Relaxed structures from a DFT study of benzene adsorbed on fluorinated monoclinic HfO2(-111), with 18.3 F per nm²

They can include metastable forms and reference structures, such as a clean host or a free molecule. Learned potentials proposed many of the starting structures, and made any amorphous part.

A slab (C6F48H6Hf36O48), relaxed in r2SCAN+rVV10 with the first 48 atoms held:
144
Lattice="11.8704 0 0 -4.9449 11.0328 0 0 0 32" pbc="T T F"
F 9.338 1.95 5.002
F 3.736 5.632 5
F -1.868 9.308 5
F 0.893 5.012 5.549
F 6.496 1.331 5.55
F 7.156 8.689 5.55
F 2.478 2.905 5.79
F 8.741 6.584 5.793
F 3.136 10.257 5.793
F -0.059 2.375 5.91
F 6.208 6.051 5.912
F 0.603 9.726 5.913
F 7.902 3.656 6.112
F 2.297 7.333 6.113
F -3.308 11.009 6.113
F 10.588 0.273 6.436
F 4.982 3.952 6.436
F -0.624 7.63 6.437
O 4.238 0.622 6.831
Hf 9.644 2.478 6.787
O -1.368 4.301 6.831
Hf 4.039 6.155 6.787
O 4.898 7.978 6.832
Hf -1.566 9.832 6.787
Hf 6.326 0.195 7.047
Hf 0.721 3.875 7.045
Hf 6.986 7.552 7.046
Hf 3.796 2.488 7.232
Hf -1.809 6.166 7.234
Hf 4.457 9.844 7.234
F 8.348 0.873 7.5
F 2.743 4.551 7.499
F -2.862 8.229 7.502
Hf 0.484 0.349 7.714
Hf 6.749 4.027 7.713
Hf 1.143 7.705 7.713
F 1.806 2.053 7.871
O 5.873 2.157 7.941
F 8.072 5.729 7.873
O 0.267 5.835 7.941
F 2.467 9.407 7.875
O 6.533 9.512 7.942
O -0.677 2.062 8.205
O 5.588 5.74 8.205
O -0.017 9.419 8.206
O 8.494 3.226 8.455
O 2.889 6.904 8.455
O -2.716 10.583 8.455
O 3.811 2.911 9.17
O -1.794 6.593 9.17
O 4.471 10.267 9.177
O 6.605 0.202 9.486
O 0.995 3.879 9.476
O 7.259 7.559 9.479
O 0.21 0.251 9.816
O 6.477 3.925 9.816
O 0.871 7.607 9.815
Hf 5.503 1.971 10.09
Hf -0.103 5.65 10.088
Hf 6.163 9.328 10.095
O 4.212 0.419 10.27
Hf -0.293 2.311 10.296
O -1.396 4.097 10.262
Hf 5.972 5.988 10.293
O 4.871 7.774 10.274
Hf 0.37 9.666 10.301
O 9.63 1.682 10.536
Hf 8.532 3.469 10.51
O 4.023 5.361 10.528
Hf 2.923 7.147 10.511
O -1.577 9.04 10.538
Hf -2.68 10.825 10.514
Hf 8.346 0.124 10.727
Hf 2.737 3.808 10.713
Hf -2.868 7.488 10.714
O 1.76 1.851 10.985
O 8.025 5.53 10.98
O 2.421 9.203 10.993
O 7.246 1.898 11.344
O 1.636 5.58 11.33
O -3.965 9.26 11.331
O 4.432 2.867 11.636
O -1.178 6.538 11.636
O 5.091 10.215 11.657
O -0.26 2.566 12.347
O 5.995 6.212 12.347
O 0.402 9.908 12.357
O 2.653 0.053 12.607
O 8.917 3.73 12.602
O 3.303 7.389 12.603
F 0.168 0.063 12.93
O 2.365 3.623 12.854
F 6.438 3.723 12.941
O -3.241 7.298 12.853
F 0.822 7.404 12.938
O 3.025 10.963 12.869
Hf 1.491 1.76 13.081
Hf 7.756 5.436 13.077
Hf 2.15 9.104 13.095
F 5.486 1.225 13.314
F -0.113 4.898 13.315
F 6.166 8.546 13.302
Hf 4.44 3.288 13.575
Hf -1.168 6.962 13.574
Hf 5.114 10.637 13.598
Hf 7.524 1.901 13.73
Hf 1.91 5.582 13.755
Hf -3.691 9.252 13.774
O 9.608 1.478 13.926
Hf -1.411 3.302 14.031
O 3.995 5.156 13.969
Hf 4.855 6.973 14.023
O -1.597 8.832 13.962
Hf -0.75 10.659 14.037
F 3.244 1.833 14.381
F -2.362 5.502 14.375
F 3.931 9.155 14.372
F 0.335 2.131 14.685
F 6.611 5.8 14.684
F 1 9.48 14.7
F 8.324 3.369 14.906
F 2.684 7.08 14.898
F -2.878 10.739 14.913
F 5.753 2.888 15.021
F 0.154 6.546 15.017
F 6.499 10.17 14.977
F 7.312 0.778 15.234
F 1.746 4.438 15.252
F 8.049 8.085 15.258
F 4.509 0.149 15.825
F -1.09 3.848 15.812
F 5.146 7.43 15.83
H 9.272 1.836 16.942
C 9.862 0.973 17.234
H 3.24 10.66 17.201
H -0.184 2.09 17.406
C 4.302 10.763 17.387
C 11.218 1.119 17.512
C 5.047 9.671 17.819
C 0.09 0.021 17.931
H 4.571 8.707 17.943
H 1.147 0.132 18.141
C 6.403 9.815 18.083
H 6.983 8.958 18.407

A slab (C6F48H6Hf36O48), relaxed in r2SCAN+rVV10 with the first 48 atoms held:
144
Lattice="11.8704 0 0 -4.9449 11.0328 0 0 0 32" pbc="T T F"
F 9.338 1.95 5.002
F 3.736 5.632 5
F -1.868 9.308 5
F 0.893 5.012 5.549
F 6.496 1.331 5.55
F 7.156 8.689 5.55
F 2.478 2.905 5.79
F 8.741 6.584 5.793
F 3.136 10.257 5.793
F -0.059 2.375 5.91
F 6.208 6.051 5.912
F 0.603 9.726 5.913
F 7.902 3.656 6.112
F 2.297 7.333 6.113
F -3.308 11.009 6.113
F 10.588 0.273 6.436
F 4.982 3.952 6.436
F -0.624 7.63 6.437
O 4.238 0.622 6.831
Hf 9.644 2.478 6.787
O -1.368 4.301 6.831
Hf 4.039 6.155 6.787
O 4.898 7.978 6.832
Hf -1.566 9.832 6.787
Hf 6.326 0.195 7.047
Hf 0.721 3.875 7.045
Hf 6.986 7.552 7.046
Hf 3.796 2.488 7.232
Hf -1.809 6.166 7.234
Hf 4.457 9.844 7.234
F 8.348 0.873 7.5
F 2.743 4.551 7.499
F -2.862 8.229 7.502
Hf 0.484 0.349 7.714
Hf 6.749 4.027 7.713
Hf 1.143 7.705 7.713
F 1.806 2.053 7.871
O 5.873 2.157 7.941
F 8.072 5.729 7.873
O 0.267 5.835 7.941
F 2.467 9.407 7.875
O 6.533 9.512 7.942
O -0.677 2.062 8.205
O 5.588 5.74 8.205
O -0.017 9.419 8.206
O 8.494 3.226 8.455
O 2.889 6.904 8.455
O -2.716 10.583 8.455
O 3.811 2.916 9.169
O -1.795 6.589 9.177
O 4.472 10.267 9.172
O 6.6 0.202 9.477
O 0.994 3.882 9.478
O 7.265 7.557 9.486
O 0.212 0.247 9.816
O 6.476 3.929 9.815
O 0.87 7.606 9.816
Hf 5.502 1.972 10.087
Hf -0.103 5.651 10.095
Hf 6.163 9.326 10.091
O 4.209 0.419 10.263
Hf -0.294 2.311 10.293
O -1.395 4.097 10.273
Hf 5.975 5.989 10.3
O 4.872 7.774 10.27
Hf 0.367 9.666 10.297
O 9.629 1.683 10.529
Hf 8.528 3.469 10.512
O 4.028 5.362 10.537
Hf 2.924 7.148 10.514
O -1.58 9.037 10.536
Hf -2.678 10.824 10.51
Hf 8.342 0.131 10.714
Hf 2.738 3.811 10.713
Hf -2.864 7.48 10.727
O 1.76 1.853 10.98
O 8.027 5.525 10.993
O 2.42 9.207 10.986
O 7.241 1.902 11.331
O 1.64 5.583 11.33
O -3.964 9.254 11.344
O 4.427 2.861 11.635
O 5.092 10.222 11.637
O -1.174 6.537 11.657
O -0.27 2.535 12.347
O 0.4 9.92 12.348
O 6.007 6.231 12.357
O 2.651 0.053 12.602
O 8.909 3.713 12.603
O 3.313 7.408 12.607
F 0.173 0.046 12.942
O 2.364 3.621 12.852
F 6.427 3.727 12.937
O -3.241 7.285 12.869
F 0.829 7.418 12.93
O 3.025 10.979 12.855
Hf 1.491 1.759 13.077
Hf 7.755 5.426 13.094
Hf 2.151 9.115 13.082
F 5.492 1.22 13.314
F -0.1 4.869 13.303
F 6.147 8.581 13.314
Hf 4.437 3.284 13.573
Hf -1.152 6.96 13.598
Hf 5.1 10.643 13.576
Hf -3.687 9.257 13.731
Hf 7.515 1.904 13.756
Hf 1.914 5.575 13.773
O -1.603 8.833 13.926
O 9.6 1.479 13.969
Hf -1.411 3.296 14.023
O 4.008 5.155 13.962
Hf 4.855 6.981 14.037
Hf -0.751 10.657 14.031
F 3.243 1.826 14.375
F -2.334 5.478 14.372
F 3.904 9.188 14.381
F 0.346 2.123 14.684
F 6.605 5.802 14.699
F 0.995 9.486 14.686
F 8.289 3.403 14.898
F 2.727 7.061 14.913
F -2.886 10.724 14.907
F 5.759 2.868 15.016
F 0.233 6.493 14.977
F 6.413 10.244 15.021
F 7.972 8.133 15.234
F 7.351 0.761 15.253
F 1.783 4.408 15.258
F 4.516 0.174 15.811
F -1.12 3.754 15.83
F 5.169 7.504 15.824
H -1.958 9.192 16.946
H -3.025 6.973 17.203
C -1.361 8.335 17.238
C -1.964 7.087 17.39
H 0.454 9.468 17.414
C -0.007 8.494 17.518
C -1.21 6.001 17.823
H -1.677 5.033 17.947
C 0.745 7.402 17.938
C 0.144 6.157 18.09
H 1.801 7.524 18.151
H 0.732 5.307 18.415

A slab (C6F48H6Hf36O48), relaxed in r2SCAN+rVV10 with the first 48 atoms held:
144
Lattice="11.8704 0 0 -4.9449 11.0328 0 0 0 32" pbc="T T F"
F 9.338 1.95 5.002
F 3.736 5.632 5
F -1.868 9.308 5
F 0.893 5.012 5.549
F 6.496 1.331 5.55
F 7.156 8.689 5.55
F 2.478 2.905 5.79
F 8.741 6.584 5.793
F 3.136 10.257 5.793
F -0.059 2.375 5.91
F 6.208 6.051 5.912
F 0.603 9.726 5.913
F 7.902 3.656 6.112
F 2.297 7.333 6.113
F -3.308 11.009 6.113
F 10.588 0.273 6.436
F 4.982 3.952 6.436
F -0.624 7.63 6.437
O 4.238 0.622 6.831
Hf 9.644 2.478 6.787
O -1.368 4.301 6.831
Hf 4.039 6.155 6.787
O 4.898 7.978 6.832
Hf -1.566 9.832 6.787
Hf 6.326 0.195 7.047
Hf 0.721 3.875 7.045
Hf 6.986 7.552 7.046
Hf 3.796 2.488 7.232
Hf -1.809 6.166 7.234
Hf 4.457 9.844 7.234
F 8.348 0.873 7.5
F 2.743 4.551 7.499
F -2.862 8.229 7.502
Hf 0.484 0.349 7.714
Hf 6.749 4.027 7.713
Hf 1.143 7.705 7.713
F 1.806 2.053 7.871
O 5.873 2.157 7.941
F 8.072 5.729 7.873
O 0.267 5.835 7.941
F 2.467 9.407 7.875
O 6.533 9.512 7.942
O -0.677 2.062 8.205
O 5.588 5.74 8.205
O -0.017 9.419 8.206
O 8.494 3.226 8.455
O 2.889 6.904 8.455
O -2.716 10.583 8.455
O 3.811 2.911 9.17
O -1.794 6.593 9.17
O 4.472 10.267 9.176
O 6.604 0.203 9.486
O 0.995 3.878 9.476
O 7.259 7.56 9.48
O 0.211 0.251 9.817
O 6.477 3.926 9.816
O 0.87 7.606 9.815
Hf 5.503 1.973 10.09
Hf -0.102 5.649 10.087
Hf 6.163 9.328 10.094
O 4.211 0.42 10.271
Hf -0.293 2.311 10.297
O -1.396 4.097 10.26
Hf 5.971 5.989 10.296
O 4.87 7.775 10.275
Hf 0.37 9.666 10.301
O 9.63 1.684 10.537
Hf 8.531 3.472 10.511
O 4.024 5.362 10.531
Hf 2.922 7.147 10.512
O -1.577 9.04 10.539
Hf -2.679 10.826 10.514
Hf 8.347 0.126 10.723
Hf 2.737 3.809 10.713
Hf -2.867 7.486 10.714
O 1.76 1.852 10.988
O 8.022 5.531 10.983
O 2.422 9.2 10.991
O 7.246 1.902 11.344
O 1.636 5.579 11.329
O -3.964 9.259 11.334
O 4.431 2.871 11.633
O -1.176 6.536 11.636
O 5.095 10.217 11.653
O -0.26 2.567 12.351
O 5.996 6.223 12.352
O 0.404 9.914 12.355
O 2.647 0.049 12.61
O 8.924 3.742 12.598
O 3.3 7.386 12.608
F 0.167 0.065 12.922
O 2.366 3.625 12.855
F 6.435 3.729 12.939
O -3.238 7.296 12.851
F 0.824 7.404 12.935
O 3.031 10.963 12.853
Hf 1.49 1.763 13.084
Hf 7.755 5.437 13.083
Hf 2.15 9.108 13.093
F 5.474 1.228 13.299
F -0.111 4.898 13.32
F 6.165 8.559 13.312
Hf 4.44 3.287 13.573
Hf -1.165 6.959 13.573
Hf 5.112 10.639 13.593
Hf 7.516 1.897 13.731
Hf 1.915 5.584 13.756
Hf -3.68 9.26 13.752
O 9.602 1.479 13.931
Hf -1.416 3.302 14.03
O 4.002 5.156 13.975
Hf 4.855 6.978 14.03
O -1.592 8.832 13.95
Hf -0.745 10.659 14.041
F 3.243 1.834 14.382
F -2.36 5.505 14.383
F 3.928 9.156 14.361
F 0.329 2.112 14.691
F 6.606 5.806 14.691
F 0.988 9.459 14.695
F 8.311 3.377 14.894
F 2.699 7.072 14.91
F -2.867 10.733 14.915
F 5.757 2.876 15.016
F 0.162 6.549 15.016
F 6.51 10.198 14.981
F 7.284 0.728 15.184
F 8.046 8.1 15.243
F 1.748 4.437 15.25
F 4.518 0.151 15.827
F -1.091 3.83 15.816
F 5.162 7.484 15.828
H 10.916 0.984 16.961
H 5.233 9.641 16.986
C 9.903 0.729 17.257
C 4.547 10.43 17.267
C 9.03 1.729 17.678
H 9.355 2.763 17.678
H 2.943 9.066 17.689
C 3.259 10.103 17.684
C 7.335 0.069 18.103
C 7.75 1.397 18.104
H 7.07 2.175 18.43
H 1.385 10.85 18.419

A slab (C6F48H6Hf36O48), relaxed in r2SCAN+rVV10 with the first 48 atoms held:
144
Lattice="11.8704 0 0 -4.9449 11.0328 0 0 0 32" pbc="T T F"
F 9.338 1.95 5.002
F 3.736 5.632 5
F -1.868 9.308 5
F 0.893 5.012 5.549
F 6.496 1.331 5.55
F 7.156 8.689 5.55
F 2.478 2.905 5.79
F 8.741 6.584 5.793
F 3.136 10.257 5.793
F -0.059 2.375 5.91
F 6.208 6.051 5.912
F 0.603 9.726 5.913
F 7.902 3.656 6.112
F 2.297 7.333 6.113
F -3.308 11.009 6.113
F 10.588 0.273 6.436
F 4.982 3.952 6.436
F -0.624 7.63 6.437
O 4.238 0.622 6.831
Hf 9.644 2.478 6.787
O -1.368 4.301 6.831
Hf 4.039 6.155 6.787
O 4.898 7.978 6.832
Hf -1.566 9.832 6.787
Hf 6.326 0.195 7.047
Hf 0.721 3.875 7.045
Hf 6.986 7.552 7.046
Hf 3.796 2.488 7.232
Hf -1.809 6.166 7.234
Hf 4.457 9.844 7.234
F 8.348 0.873 7.5
F 2.743 4.551 7.499
F -2.862 8.229 7.502
Hf 0.484 0.349 7.714
Hf 6.749 4.027 7.713
Hf 1.143 7.705 7.713
F 1.806 2.053 7.871
O 5.873 2.157 7.941
F 8.072 5.729 7.873
O 0.267 5.835 7.941
F 2.467 9.407 7.875
O 6.533 9.512 7.942
O -0.677 2.062 8.205
O 5.588 5.74 8.205
O -0.017 9.419 8.206
O 8.494 3.226 8.455
O 2.889 6.904 8.455
O -2.716 10.583 8.455
O 3.811 2.911 9.174
O -1.794 6.589 9.171
O 4.472 10.271 9.17
O 6.6 0.205 9.479
O 0.999 3.881 9.485
O 7.261 7.556 9.477
O 0.21 0.251 9.815
O 6.476 3.929 9.816
O 0.871 7.604 9.815
Hf 5.503 1.973 10.093
Hf -0.102 5.65 10.091
Hf 6.163 9.327 10.088
O 4.21 0.42 10.275
Hf -0.291 2.311 10.3
O -1.394 4.098 10.27
Hf 5.972 5.989 10.296
O 4.87 7.774 10.259
Hf 0.366 9.667 10.296
O 9.633 1.685 10.539
Hf 8.531 3.471 10.514
O 4.026 5.362 10.537
Hf 2.926 7.15 10.511
O -1.581 9.039 10.531
Hf -2.683 10.825 10.513
Hf 8.344 0.131 10.714
Hf 2.742 3.804 10.722
Hf -2.868 7.487 10.714
O 1.762 1.846 10.99
O 8.026 5.529 10.988
O 2.417 9.209 10.982
O 7.246 1.904 11.333
O 1.641 5.58 11.344
O -3.969 9.257 11.33
O -1.174 6.548 11.634
O 5.089 10.214 11.636
O 4.434 2.862 11.652
O -0.256 2.559 12.355
O 6.006 6.245 12.351
O 0.392 9.9 12.352
O 2.641 0.033 12.608
O 8.913 3.727 12.61
O 3.32 7.42 12.596
F 0.165 0.049 12.935
O 2.37 3.608 12.853
F 6.432 3.743 12.922
O -3.239 7.302 12.856
F 0.831 7.407 12.939
O 3.027 10.974 12.851
Hf 1.489 1.753 13.092
Hf 7.755 5.44 13.085
Hf 2.15 9.115 13.083
F 5.504 1.204 13.31
F -0.131 4.906 13.299
F 6.154 8.576 13.319
Hf 4.451 3.284 13.592
Hf -1.165 6.965 13.574
Hf 5.101 10.637 13.573
Hf 1.911 5.574 13.733
Hf 7.529 1.904 13.752
Hf -3.691 9.261 13.758
O 3.997 5.156 13.931
O 9.618 1.476 13.951
Hf -1.405 3.303 14.041
Hf 4.849 6.979 14.029
O -1.604 8.834 13.974
Hf -0.75 10.655 14.03
F 3.267 1.802 14.362
F -2.362 5.511 14.382
F 3.905 9.185 14.383
F 0.328 2.104 14.695
F 6.594 5.789 14.691
F 1.001 9.483 14.691
F 8.342 3.378 14.915
F 2.708 7.056 14.892
F -2.905 10.749 14.91
F 5.849 2.842 14.98
F 0.154 6.553 15.016
F 6.428 10.226 15.016
F 7.386 0.744 15.243
F 1.68 4.406 15.186
F 8.014 8.113 15.252
F 4.503 0.129 15.827
F -1.087 3.828 15.827
F 5.18 7.514 15.812
H 4.559 2.281 16.991
H 5.338 4.642 16.961
C 3.886 3.082 17.271
C 4.322 4.406 17.259
H 2.26 1.747 17.699
C 2.594 2.779 17.691
C 3.467 5.423 17.678
H 3.811 6.45 17.677
C 1.742 3.794 18.107
C 2.181 5.114 18.104
H 0.733 3.561 18.425
H 1.515 5.905 18.429

A slab (C6F48H6Hf36O48), relaxed in r2SCAN+rVV10 with the first 48 atoms held:
144
Lattice="11.8704 0 0 -4.9449 11.0328 0 0 0 32" pbc="T T F"
F 9.338 1.95 5.002
F 3.736 5.632 5
F -1.868 9.308 5
F 0.893 5.012 5.549
F 6.496 1.331 5.55
F 7.156 8.689 5.55
F 2.478 2.905 5.79
F 8.741 6.584 5.793
F 3.136 10.257 5.793
F -0.059 2.375 5.91
F 6.208 6.051 5.912
F 0.603 9.726 5.913
F 7.902 3.656 6.112
F 2.297 7.333 6.113
F -3.308 11.009 6.113
F 10.588 0.273 6.436
F 4.982 3.952 6.436
F -0.624 7.63 6.437
O 4.238 0.622 6.831
Hf 9.644 2.478 6.787
O -1.368 4.301 6.831
Hf 4.039 6.155 6.787
O 4.898 7.978 6.832
Hf -1.566 9.832 6.787
Hf 6.326 0.195 7.047
Hf 0.721 3.875 7.045
Hf 6.986 7.552 7.046
Hf 3.796 2.488 7.232
Hf -1.809 6.166 7.234
Hf 4.457 9.844 7.234
F 8.348 0.873 7.5
F 2.743 4.551 7.499
F -2.862 8.229 7.502
Hf 0.484 0.349 7.714
Hf 6.749 4.027 7.713
Hf 1.143 7.705 7.713
F 1.806 2.053 7.871
O 5.873 2.157 7.941
F 8.072 5.729 7.873
O 0.267 5.835 7.941
F 2.467 9.407 7.875
O 6.533 9.512 7.942
O -0.677 2.062 8.205
O 5.588 5.74 8.205
O -0.017 9.419 8.206
O 8.494 3.226 8.455
O 2.889 6.904 8.455
O -2.716 10.583 8.455
O 3.805 2.855 9.197
O -1.791 6.565 9.193
O 4.459 10.26 9.173
O 6.584 0.224 9.514
O 1.023 3.879 9.517
O 7.249 7.556 9.493
O 0.196 0.235 9.812
O 6.474 3.928 9.829
O 0.868 7.59 9.809
Hf -0.099 5.638 10.098
Hf 6.128 9.338 10.118
Hf 5.486 1.982 10.165
O 4.206 0.396 10.349
Hf -0.279 2.306 10.301
O -1.381 4.097 10.254
Hf 5.961 5.99 10.307
O 4.852 7.77 10.314
Hf 0.349 9.656 10.279
O 4.001 5.365 10.42
O 9.642 1.683 10.51
Hf 8.539 3.46 10.501
Hf 2.921 7.155 10.495
O -1.622 9.006 10.454
Hf -2.697 10.799 10.493
Hf 8.358 0.132 10.733
Hf -2.87 7.465 10.714
Hf 2.797 3.765 10.754
O 1.749 1.782 11.002
O 8.056 5.53 10.966
O 2.395 9.233 10.952
O 7.266 1.924 11.376
O 1.621 5.588 11.372
O -4.007 9.235 11.352
O 4.441 2.856 11.737
O -1.059 6.56 11.745
O 5.067 10.202 11.666
O 0.232 9.591 12.34
O -0.266 2.578 12.357
O 6.112 6.321 12.361
O 8.982 3.771 12.538
O 3.044 7.394 12.614
O -2.375 10.917 12.591
O 2.25 3.533 12.79
O 2.957 10.932 12.843
O -3.162 7.316 12.874
F 6.404 3.783 13.035
Hf 2.051 9.114 13.033
F 0.045 0.013 13.11
Hf 1.452 1.677 13.109
O 4.003 5.258 13.063
Hf 7.784 5.398 13.053
F 5.54 0.956 13.182
Hf 2.105 5.557 13.466
F 6.087 8.648 13.503
Hf -3.651 9.3 13.615
Hf -1.217 6.987 13.679
F 0.825 7.33 13.726
Hf 4.939 10.585 13.697
O 9.534 1.506 13.828
Hf 7.427 1.845 13.751
Hf 4.353 3.465 13.78
F 0.016 5.009 13.768
Hf -1.447 3.262 13.995
O -1.64 8.848 14.137
Hf -0.788 10.678 14.059
F 3.309 1.721 14.209
Hf 4.991 6.809 14.2
F -2.331 5.43 14.336
F 3.735 9.065 14.392
F 0.373 2.263 14.703
F 7.015 6.235 14.701
F 1.014 9.723 14.687
F 8.19 3.438 14.799
F -3.078 10.922 14.81
F 5.759 2.509 14.947
F 2.695 4.17 14.993
F 2.985 6.643 14.99
F 5.11 4.926 15.115
F 7.543 0.686 15.264
F 7.845 8.546 15.299
F 5.871 10.56 15.36
F 4.312 0.143 15.878
F -1.301 3.657 15.861
F 5.21 7.563 15.918
H -0.302 5.619 16.074
C -0.62 6.607 16.398
H 1.374 7.441 16.445
H -2.673 5.989 16.646
C 0.332 7.593 16.698
C -1.952 6.78 16.805
C -0.055 8.749 17.355
C -2.33 7.944 17.46
H 0.674 9.52 17.567
C -1.384 8.925 17.727
H -3.361 8.083 17.755
H -1.682 9.839 18.225
